Relaxed surfaces of YHf3N4 (P63/mmc)

Miller indices refer to the conventional cell with roughly a = 3.3 Å, c = 21.5 Å. A slab's termination, or an adsorbate's site, needn't be the most stable one. Unless it was free, the lattice is the bulk crystal's, which may come from another functional.

A (10-12) slab with F added as an adsorbate (1 F, 48 Hf, 64 N and 16 Y atoms), relaxed in r2SCAN with the first 64 atoms held:
129
Lattice="6.4849 0 0 0 22.211 0 0 0 30.8096" pbc="T T F"
N 0 16.976 6.781
N 3.242 16.976 6.781
Hf 1.621 17.808 7.682
Hf 4.864 17.808 7.682
Y 0 15.007 7.864
Y 3.242 15.007 7.864
N 1.621 13.301 8.421
N 4.864 13.301 8.421
N 0 18.997 8.993
N 3.242 18.997 8.993
Hf 0 12.035 9.17
Hf 3.242 12.035 9.17
N 1.621 16.316 9.164
N 4.864 16.316 9.164
N 1.621 10.501 9.643
N 4.864 10.501 9.643
Hf 1.621 19.884 10.191
Hf 4.864 19.884 10.191
Hf 0 9.115 10.318
Hf 3.242 9.115 10.318
Hf 0 17.16 10.428
Hf 3.242 17.16 10.428
N 1.621 7.599 10.661
N 4.864 7.599 10.661
Y 1.621 14.401 10.681
Y 4.864 14.401 10.681
N 0 12.685 11.166
N 3.242 12.685 11.166
Hf 0 6.152 11.289
Hf 3.242 6.152 11.289
N 0 20.973 11.283
N 3.242 20.973 11.283
N 1.621 4.696 11.622
N 4.864 4.696 11.622
N 1.621 18.311 11.568
N 4.864 18.311 11.568
Hf 1.621 11.339 11.873
Hf 4.864 11.339 11.873
Y 0 2.983 12.045
Y 3.242 2.983 12.045
N 0 15.625 11.983
N 3.242 15.625 11.983
N 0 9.808 12.29
N 3.242 9.808 12.29
Hf 1.621 22.097 12.418
Hf 4.864 22.097 12.418
Hf 1.621 8.352 12.918
Hf 4.864 8.352 12.918
Hf 0 19.31 12.87
Hf 3.242 19.31 12.87
N 0 6.771 13.242
N 3.242 6.771 13.242
Hf 1.621 16.595 13.164
Hf 4.864 16.595 13.164
Y 0 13.72 13.481
Y 3.242 13.72 13.481
N 0 0.825 13.59
N 3.242 0.825 13.59
Hf 1.621 5.252 13.876
Hf 4.864 5.252 13.876
N 1.621 20.479 13.899
N 4.864 20.479 13.899
N 1.621 12.007 14.032
N 4.864 12.007 14.032
N 0 3.813 14.28
N 3.242 3.813 14.28
Hf 0 10.57 14.44
Hf 3.242 10.573 14.438
N 0 17.579 14.392
N 3.242 17.551 14.413
Y 1.621 2.101 14.826
Y 4.864 2.101 14.826
N 1.596 14.98 14.76
N 4.889 14.98 14.76
N 1.62 9.055 15.071
N 4.865 9.055 15.071
Hf 0 21.438 15.154
Hf 3.242 21.439 15.156
Hf 0 7.474 15.392
Hf 3.243 7.479 15.39
Hf 1.629 18.735 15.454
Hf 4.855 18.735 15.454
Hf 0 16.013 15.872
Hf 3.242 15.963 15.896
N 1.622 6.016 16.019
N 4.863 6.016 16.019
N 1.62 0.206 16.326
N 4.865 0.206 16.326
Y 1.617 12.844 16.276
Y 4.867 12.844 16.275
Hf 0 4.483 16.436
Hf 3.243 4.484 16.435
N 0 11.125 16.704
N 3.242 11.141 16.676
N 0 19.739 16.742
N 3.242 19.729 16.747
Hf 1.622 9.674 17.026
Hf 4.863 9.674 17.026
N 1.621 17.054 17.041
N 4.864 17.054 17.041
N 1.622 3.143 17.143
N 4.863 3.143 17.143
F 6.484 14.234 17.215
Y 0 1.423 17.629
Y 3.243 1.423 17.629
N 0 8.225 17.644
N 3.243 8.232 17.654
Hf 1.624 20.877 17.884
Hf 4.86 20.877 17.884
Hf 1.621 6.711 17.992
Hf 4.864 6.711 17.992
Hf 0 18.173 18.12
Hf 3.243 18.154 18.132
N 0 5.326 18.666
N 3.243 5.325 18.665
Hf 1.621 3.793 19.14
Hf 4.864 3.793 19.14
N 0 21.727 19.15
N 3.242 21.727 19.151
N 1.62 19.044 19.328
N 4.865 19.045 19.328
N 0 2.53 19.89
N 3.243 2.531 19.89
Y 1.621 0.823 20.447
Y 4.863 0.823 20.447
Hf -0.001 20.236 20.63
Hf 3.242 20.235 20.632
N 1.621 21.069 21.533
N 4.864 21.069 21.533

A (10-10) slab (24 Hf, 32 N and 8 Y atoms), relaxed in r2SCAN with the first 48 atoms held:
64
Lattice="3.2425 0 0 0 21.4892 0 0 0 31.2124" pbc="T T F"
Hf 0 0 11.394
Hf 0 10.745 11.394
N 0 14.552 11.394
N 0 17.682 11.394
N 1.621 1.296 12.33
N 1.621 9.448 12.33
Hf 1.621 13.36 12.33
Hf 1.621 18.874 12.33
Hf 0 2.615 13.266
Hf 0 8.13 13.266
N 0 12.041 13.266
Y 0 16.117 13.266
N 0 20.193 13.266
Hf 1.621 0 14.202
N 1.621 3.807 14.202
N 1.621 6.937 14.202
Hf 1.621 10.745 14.202
N 1.621 14.552 14.202
N 1.621 17.682 14.202
N 0 1.296 15.138
Y 0 5.372 15.138
N 0 9.448 15.138
Hf 0 13.36 15.138
Hf 0 18.874 15.138
Hf 1.621 2.615 16.074
Hf 1.621 8.13 16.074
N 1.621 12.041 16.074
Y 1.621 16.117 16.074
N 1.621 20.193 16.074
Hf 0 0 17.01
N 0 3.807 17.01
N 0 6.937 17.01
Hf 0 10.745 17.01
N 0 14.552 17.01
N 0 17.682 17.01
N 1.621 1.296 17.946
Y 1.621 5.372 17.946
N 1.621 9.448 17.946
Hf 1.621 13.36 17.946
Hf 1.621 18.874 17.946
Hf 0 2.615 18.882
Hf 0 8.13 18.882
N 0 12.041 18.882
N 0 20.193 18.882
Hf 1.621 0 19.818
N 1.621 3.807 19.818
N 1.621 6.937 19.818
Hf 1.621 10.745 19.818
Y 0 16.117 7.74
N 1.621 14.528 8.606
N 1.621 17.706 8.606
Hf 0 13.433 9.596
Hf 0 18.801 9.596
N 1.621 11.986 10.431
N 1.621 20.248 10.431
Y 1.621 16.117 10.484
Y 0 5.372 20.728
N 0 1.241 20.782
N 0 9.503 20.782
Hf 1.621 2.688 21.616
Hf 1.621 8.057 21.616
N 0 3.783 22.606
N 0 6.962 22.606
Y 1.621 5.372 23.472

A (10-10) slab (24 Hf, 32 N and 8 Y atoms), relaxed in r2SCAN with the first 32 atoms held:
64
Lattice="3.2425 0 0 0 21.4892 0 0 0 31.2124" pbc="T T F"
Y 0 16.117 6.49
N 1.621 14.528 7.356
N 1.621 17.706 7.356
Hf 0 13.433 8.346
Hf 0 18.801 8.346
N 1.621 11.986 9.181
Y 1.621 16.117 9.234
N 1.621 20.248 9.181
Hf 0 0 10.144
Hf 0 10.745 10.144
N 0 14.552 10.144
N 0 17.682 10.144
N 1.621 1.296 11.08
N 1.621 9.448 11.08
Hf 1.621 13.36 11.08
Hf 1.621 18.874 11.08
Hf 0 2.615 12.016
Hf 0 8.13 12.016
N 0 12.041 12.016
Y 0 16.117 12.016
N 0 20.193 12.016
Hf 1.621 0 12.952
N 1.621 3.807 12.952
N 1.621 6.937 12.952
Hf 1.621 10.745 12.952
N 1.621 14.552 12.952
N 1.621 17.682 12.952
N 0 1.296 13.888
Y 0 5.372 13.888
N 0 9.448 13.888
Hf 0 13.36 13.888
Hf 0 18.874 13.888
Hf 1.621 2.602 14.844
Hf 1.621 8.142 14.844
N 1.621 12.048 14.859
N 1.621 20.186 14.859
Y 1.621 16.117 15.067
N 0 3.837 15.726
N 0 6.907 15.726
Hf 0 0.055 15.751
Hf 0 10.69 15.751
N 0 14.469 15.833
N 0 17.764 15.833
Hf 1.621 13.19 16.625
Hf 1.621 19.043 16.625
N 1.621 1.325 16.711
Y 1.621 5.372 16.696
N 1.621 9.419 16.711
Hf 0 2.637 17.592
Hf 0 8.108 17.592
N 0 12.016 17.676
N 0 20.217 17.676
Hf 1.621 0.1 18.451
Hf 1.621 10.645 18.451
N 1.621 3.795 18.578
N 1.621 6.95 18.578
N 0 1.291 19.491
Y 0 5.372 19.474
N 0 9.454 19.491
Hf 1.621 2.696 20.36
Hf 1.621 8.048 20.36
N 0 3.784 21.354
N 0 6.96 21.354
Y 1.621 5.372 22.22

A (10-10) slab with F added as an adsorbate (1 F, 48 Hf, 64 N and 16 Y atoms), relaxed in r2SCAN with the first 64 atoms held:
129
Lattice="6.4849 0 0 0 21.4892 0 0 0 31.2124" pbc="T T F"
Y 0 16.117 6.49
Y 3.242 16.117 6.49
N 1.621 14.528 7.356
N 4.864 14.528 7.356
N 1.621 17.706 7.356
N 4.864 17.706 7.356
Hf 0 13.433 8.346
Hf 3.242 13.433 8.346
Hf 0 18.801 8.346
Hf 3.242 18.801 8.346
N 1.621 11.986 9.181
N 4.864 11.986 9.181
Y 1.621 16.117 9.234
Y 4.864 16.117 9.234
N 1.621 20.248 9.181
N 4.864 20.248 9.181
Hf 0 0 10.144
Hf 3.242 0 10.144
Hf 0 10.745 10.144
Hf 3.242 10.745 10.144
N 0 14.552 10.144
N 3.242 14.552 10.144
N 0 17.682 10.144
N 3.242 17.682 10.144
N 1.621 1.296 11.08
N 4.864 1.296 11.08
N 1.621 9.448 11.08
N 4.864 9.448 11.08
Hf 1.621 13.36 11.08
Hf 4.864 13.36 11.08
Hf 1.621 18.874 11.08
Hf 4.864 18.874 11.08
Hf 0 2.615 12.016
Hf 3.242 2.615 12.016
Hf 0 8.13 12.016
Hf 3.242 8.13 12.016
N 0 12.041 12.016
N 3.242 12.041 12.016
Y 0 16.117 12.016
Y 3.242 16.117 12.016
N 0 20.193 12.016
N 3.242 20.193 12.016
Hf 1.621 0 12.952
Hf 4.864 0 12.952
N 1.621 3.807 12.952
N 4.864 3.807 12.952
N 1.621 6.937 12.952
N 4.864 6.937 12.952
Hf 1.621 10.745 12.952
Hf 4.864 10.745 12.952
N 1.621 14.552 12.952
N 4.864 14.552 12.952
N 1.621 17.682 12.952
N 4.864 17.682 12.952
N 0 1.296 13.888
N 3.242 1.296 13.888
Y 0 5.372 13.888
Y 3.242 5.372 13.888
N 0 9.448 13.888
N 3.242 9.448 13.888
Hf 0 13.36 13.888
Hf 3.242 13.36 13.888
Hf 0 18.874 13.888
Hf 3.242 18.874 13.888
Hf 1.621 2.597 14.844
Hf 4.864 2.597 14.844
Hf 1.621 8.147 14.844
Hf 4.864 8.147 14.844
N 1.621 12.047 14.856
N 4.864 12.047 14.856
N 1.621 20.187 14.856
N 4.864 20.187 14.856
Y 1.621 16.117 15.07
Y 4.863 16.117 15.07
Hf 0 0.054 15.744
Hf 3.242 0.053 15.743
N 0 3.841 15.723
N 3.242 3.84 15.722
N 0 6.904 15.723
N 3.242 6.905 15.723
Hf 0 10.69 15.744
Hf 3.242 10.691 15.744
N 0 14.471 15.835
N 3.242 14.471 15.836
N 0 17.763 15.835
N 3.242 17.763 15.836
Hf 1.621 13.188 16.621
Hf 4.864 13.188 16.622
Hf 1.621 19.046 16.621
Hf 4.864 19.046 16.622
N 1.622 1.326 16.708
N 4.863 1.326 16.708
Y 1.619 5.372 16.694
Y 4.865 5.372 16.694
N 1.622 9.419 16.708
N 4.863 9.419 16.708
Hf 0 2.643 17.589
Hf 3.242 2.64 17.588
Hf 0 8.102 17.589
Hf 3.242 8.105 17.588
N 0 12.015 17.679
N 3.242 12.013 17.678
N 0 20.219 17.679
N 3.242 20.221 17.678
Hf 1.621 0.101 18.446
Hf 4.864 0.101 18.446
Hf 1.621 10.643 18.446
Hf 4.864 10.643 18.446
N 1.617 3.802 18.576
N 4.867 3.802 18.576
N 1.617 6.942 18.577
N 4.868 6.942 18.577
N 0 1.29 19.494
N 3.242 1.294 19.49
Y 0 5.372 19.49
Y 3.242 5.372 19.451
N 0 9.454 19.494
N 3.242 9.451 19.49
Hf 1.621 2.702 20.352
Hf 4.863 2.702 20.352
Hf 1.621 8.042 20.352
Hf 4.863 8.043 20.352
N 3.242 3.791 21.308
N 3.242 6.953 21.309
N 0 3.797 21.372
N 0 6.947 21.373
Y 1.681 5.372 22.277
Y 4.804 5.372 22.278
F 3.242 5.369 23.873

A (10-10) slab with F added as an adsorbate (1 F, 48 Hf, 64 N and 16 Y atoms), relaxed in r2SCAN with the first 64 atoms held:
129
Lattice="6.4849 0 0 0 21.4892 0 0 0 31.2124" pbc="T T F"
Y 0 16.117 6.49
Y 3.242 16.117 6.49
N 1.621 14.528 7.356
N 4.864 14.528 7.356
N 1.621 17.706 7.356
N 4.864 17.706 7.356
Hf 0 13.433 8.346
Hf 3.242 13.433 8.346
Hf 0 18.801 8.346
Hf 3.242 18.801 8.346
N 1.621 11.986 9.181
N 4.864 11.986 9.181
Y 1.621 16.117 9.234
Y 4.864 16.117 9.234
N 1.621 20.248 9.181
N 4.864 20.248 9.181
Hf 0 0 10.144
Hf 3.242 0 10.144
Hf 0 10.745 10.144
Hf 3.242 10.745 10.144
N 0 14.552 10.144
N 3.242 14.552 10.144
N 0 17.682 10.144
N 3.242 17.682 10.144
N 1.621 1.296 11.08
N 4.864 1.296 11.08
N 1.621 9.448 11.08
N 4.864 9.448 11.08
Hf 1.621 13.36 11.08
Hf 4.864 13.36 11.08
Hf 1.621 18.874 11.08
Hf 4.864 18.874 11.08
Hf 0 2.615 12.016
Hf 3.242 2.615 12.016
Hf 0 8.13 12.016
Hf 3.242 8.13 12.016
N 0 12.041 12.016
N 3.242 12.041 12.016
Y 0 16.117 12.016
Y 3.242 16.117 12.016
N 0 20.193 12.016
N 3.242 20.193 12.016
Hf 1.621 0 12.952
Hf 4.864 0 12.952
N 1.621 3.807 12.952
N 4.864 3.807 12.952
N 1.621 6.937 12.952
N 4.864 6.937 12.952
Hf 1.621 10.745 12.952
Hf 4.864 10.745 12.952
N 1.621 14.552 12.952
N 4.864 14.552 12.952
N 1.621 17.682 12.952
N 4.864 17.682 12.952
N 0 1.296 13.888
N 3.242 1.296 13.888
Y 0 5.372 13.888
Y 3.242 5.372 13.888
N 0 9.448 13.888
N 3.242 9.448 13.888
Hf 0 13.36 13.888
Hf 3.242 13.36 13.888
Hf 0 18.874 13.888
Hf 3.242 18.874 13.888
Hf 1.621 2.596 14.843
Hf 4.864 2.598 14.846
Hf 1.621 8.149 14.843
Hf 4.864 8.147 14.846
N 1.621 12.048 14.855
N 4.864 12.046 14.857
N 1.621 20.186 14.855
N 4.864 20.188 14.857
Y 1.621 16.117 15.068
Y 4.864 16.117 15.069
Hf 0.004 0.055 15.744
Hf 3.238 0.055 15.744
N 0.001 3.841 15.722
N 3.241 3.841 15.722
N 0.001 6.904 15.722
N 3.241 6.904 15.722
Hf 0.004 10.69 15.744
Hf 3.238 10.69 15.744
N 0 14.471 15.836
N 3.243 14.471 15.836
N 0 17.763 15.836
N 3.243 17.763 15.836
Hf 1.621 13.189 16.621
Hf 4.864 13.187 16.622
Hf 1.621 19.045 16.621
Hf 4.864 19.047 16.622
N 1.621 1.328 16.71
N 4.864 1.324 16.707
Y 1.621 5.372 16.701
Y 4.864 5.372 16.683
N 1.621 9.417 16.71
N 4.864 9.42 16.707
Hf 0 2.64 17.585
Hf 3.243 2.64 17.585
Hf 0 8.105 17.585
Hf 3.243 8.105 17.585
N 3.244 12.014 17.679
N 6.484 12.014 17.679
N 3.244 20.219 17.679
N 6.484 20.219 17.679
Hf 1.621 0.1 18.445
Hf 4.864 0.106 18.449
Hf 1.621 10.645 18.445
Hf 4.864 10.639 18.449
N 1.621 3.804 18.595
N 4.864 3.802 18.569
N 1.621 6.94 18.595
N 4.864 6.943 18.569
N 3.243 1.294 19.495
N 6.484 1.294 19.495
Y 3.266 5.372 19.462
Y 6.462 5.372 19.462
N 3.243 9.451 19.495
N 6.484 9.451 19.495
Hf 1.621 2.683 20.349
Hf 4.864 2.704 20.348
Hf 4.864 8.041 20.348
Hf 1.621 8.062 20.349
N 0.003 3.805 21.34
N 3.24 3.805 21.34
N 0.003 6.939 21.34
N 3.24 6.939 21.34
Y 4.864 5.372 22.203
Y 1.621 5.372 22.312
F 1.621 5.372 24.353

A (0001) slab with H added as an adsorbate (1 H, 24 Hf, 32 N and 8 Y atoms), relaxed in RPBE with the first 54 atoms held:
65
Lattice="3.2767 5.6755 0 -3.2767 5.6755 0 0 0 36.9988" pbc="T T F"
Y -1.638 6.796 6.584
Y 1.638 6.796 6.584
N 0 0.073 7.913
N 0 5.748 7.913
N -1.638 8.434 8.065
N 1.638 8.434 8.065
Hf -1.638 4.691 9.061
Hf 1.638 4.691 9.061
Hf 0 1.926 9.247
Hf 0 7.601 9.247
N 0 3.797 10.499
N -1.638 6.572 10.516
N 1.638 6.572 10.516
N 0 9.473 10.499
Hf 0 5.644 11.807
Hf -1.638 8.501 11.824
Hf 1.638 8.501 11.824
Hf 0 11.32 11.807
N 0 1.871 13.13
N -1.638 4.726 13.129
N 1.638 4.726 13.129
N 0 7.546 13.13
Hf 0 3.77 14.46
Hf -1.638 6.612 14.472
Hf 1.638 6.612 14.472
Hf 0 9.445 14.46
N 0 5.663 15.672
N -1.638 8.497 15.676
N 1.638 8.497 15.676
N 0 11.338 15.672
Y -1.638 4.721 17.247
Y 1.638 4.721 17.247
Y 0 1.883 17.252
Y 0 7.558 17.252
N 0 5.659 18.823
N -1.638 8.5 18.826
N 1.638 8.5 18.826
N 0 11.335 18.823
Hf 0 3.775 20.027
Hf -1.638 6.608 20.039
Hf 1.638 6.608 20.039
Hf 0 9.45 20.027
N 0 1.888 21.369
N -1.638 4.709 21.369
N 1.638 4.709 21.369
N 0 7.563 21.369
Hf 0 5.663 22.674
Hf -1.638 8.482 22.691
Hf 1.638 8.482 22.691
Hf 0 11.339 22.674
N 0 3.734 23.982
N -1.638 6.635 24
N 1.638 6.635 24
N 0 9.41 23.982
Hf 1.638 4.764 25.234
Hf -1.638 4.759 25.258
Hf -0.009 1.851 25.429
Hf 0.009 7.527 25.429
N 0.004 5.598 26.431
N -0.004 11.274 26.431
N -1.638 2.906 26.591
N 1.638 2.902 26.578
Y 0.041 3.948 27.903
Y -0.041 9.624 27.903
H 1.638 4.118 29.434
